Relaxed point defects in FeAl6 (Cmcm)

Each is one defect in a periodic cell, named by the atoms that it adds and removes. Nearby atoms may have rearranged, and its site needn't be the most stable one. Unless it was free, the lattice is the bulk crystal's, which may come from another functional.

One Fe vacancy (Al48Fe7), relaxed in r2SCAN:
55
Lattice="-7.3789 -6.4072 0 7.3789 -6.4072 0 0 6.4072 8.6838" pbc="T T T"
Al -6.059 -6.307 0
Al 6.059 -6.307 0
Al -2.397 -3.218 0.025
Al 2.397 -3.218 0.025
Al 0 -4.194 0.829
Al 0 -10.526 0.874
Al -3.747 -7.31 0.869
Al 3.747 -7.31 0.869
Al -1.375 -8.244 2.171
Al 1.375 -8.244 2.171
Fe 0 -6.175 2.171
Al -2.335 -5.079 2.171
Al 2.335 -5.079 2.171
Al -5.016 -5.006 2.171
Al 5.016 -5.006 2.171
Fe -3.675 -2.93 2.171
Fe 3.675 -2.93 2.171
Al -1.342 -1.819 2.171
Al 1.342 -1.819 2.171
Al 0 -4.194 3.513
Al -3.631 -0.903 3.473
Al 3.631 -0.903 3.473
Al 0 2.289 3.468
Al -2.397 -3.218 4.317
Al 2.397 -3.218 4.317
Al -1.32 0.1 4.342
Al 1.32 0.1 4.342
Al -1.306 -6.461 4.35
Al 1.306 -6.461 4.35
Al -4.997 -3.147 4.362
Al 4.997 -3.147 4.362
Al 0 -2.149 5.021
Al -3.667 -5.459 5.212
Al 3.667 -5.459 5.212
Al 0 -8.712 5.32
Fe 0 -6.644 6.543
Al -1.343 -4.518 6.458
Al 1.343 -4.518 6.458
Fe -3.689 -3.442 6.513
Fe 3.689 -3.442 6.513
Al -2.35 -1.319 6.454
Al 2.35 -1.319 6.454
Fe 0 -0.237 6.482
Al -5.029 -1.319 6.572
Al 5.029 -1.319 6.572
Al -1.343 1.89 6.567
Al 1.343 1.89 6.567
Al 0 -2.304 7.706
Al -3.667 0.948 7.813
Al 3.667 0.948 7.813
Al 0 4.258 8.004
Al -2.382 -3.147 8.664
Al 2.382 -3.147 8.664
Al -1.306 -0.054 8.675
Al 1.306 -0.054 8.675

One Al vacancy (Al47Fe8), relaxed in r2SCAN:
55
Lattice="-7.3789 -6.4072 0 7.3789 -6.4072 0 0 6.4072 8.6838" pbc="T T T"
Al -2.354 -9.697 0.021
Al 2.354 -9.697 0.021
Al -6.108 -6.204 0.033
Al 6.108 -6.204 0.033
Al -2.402 -3.248 0.002
Al 2.402 -3.248 0.002
Al -3.711 -7.383 0.797
Al 3.711 -7.383 0.797
Al 0 -4.15 0.864
Al -1.348 -8.262 2.134
Al 1.348 -8.262 2.134
Al -1.344 -1.86 2.145
Al 1.344 -1.86 2.145
Fe 0 -6.153 2.171
Al -5.065 -5.056 2.182
Al -2.353 -5.077 2.179
Al 2.353 -5.077 2.179
Al 5.065 -5.056 2.182
Fe -3.685 -2.957 2.167
Fe 3.685 -2.957 2.167
Fe 0 0.181 2.2
Al 0 2.353 3.197
Al -3.68 -0.925 3.44
Al 3.68 -0.925 3.44
Al 0 -4.156 3.507
Al -1.299 -6.456 4.348
Al 1.299 -6.456 4.348
Al -5.014 -3.18 4.338
Al -2.405 -3.177 4.341
Al 2.405 -3.177 4.341
Al 5.014 -3.18 4.338
Al -1.282 0.012 4.343
Al 1.282 0.012 4.343
Al -3.698 -5.459 5.173
Al 3.698 -5.459 5.173
Al 0 -8.745 5.268
Al 0 -2.28 5.262
Fe 0 -6.637 6.524
Al -1.356 -4.529 6.477
Al 1.356 -4.529 6.477
Fe -3.723 -3.449 6.501
Fe 3.723 -3.449 6.501
Al -2.331 -1.374 6.533
Al 2.331 -1.374 6.533
Fe 0 -0.273 6.539
Al -1.338 1.848 6.513
Al 1.338 1.848 6.513
Al -5.049 -1.322 6.596
Al 5.049 -1.322 6.596
Al -3.685 0.932 7.794
Al 3.685 0.932 7.794
Al 0 4.252 7.946
Al 0 -2.389 7.972
Al -1.295 -0.006 8.68
Al 1.295 -0.006 8.68
